Relaxed crystal structures

Ge5Te6 (R-3), relaxed in r2SCAN:
{"group": "R-3", "cell": {"a": 7.212, "c": 22.878}, "sites": [["Ge", "6c", 0, 0, 0.0537], ["Ge", "6c", 0, 0, 0.3403], ["Ge", "3b", 0, 0, 0.5], ["Te", "18f", 0.0017, 0.3486, 0.0843]]}

Ge5Te6 (C2/c), no spin, relaxed in r2SCAN:
{"group": "C2/c", "cell": {"a": 15.43, "b": 12.745, "c": 7.262, "beta": 100.75}, "sites": [["Ge", "4e", 0, 0.2296, 0.25], ["Ge", "8f", 0.1702, 0.2575, 0.9746], ["Ge", "8f", 0.2413, 0.4129, 0.492], ["Te", "8f", 0.106, 0.0918, 0.1058], ["Te", "8f", 0.1253, 0.4267, 0.1324], ["Te", "8f", 0.1328, 0.2598, 0.6058]]}

RuSi2 (Cmce), relaxed in PBEsol:
{"group": "Cmce", "cell": {"a": 10.084, "b": 8.064, "c": 8.153}, "sites": [["Ru", "8d", 0.2138, 0, 0], ["Ru", "8f", 0, 0.1875, 0.1817], ["Si", "16g", 0.1267, 0.0516, 0.7239], ["Si", "16g", 0.1282, 0.2224, 0.4428]]}
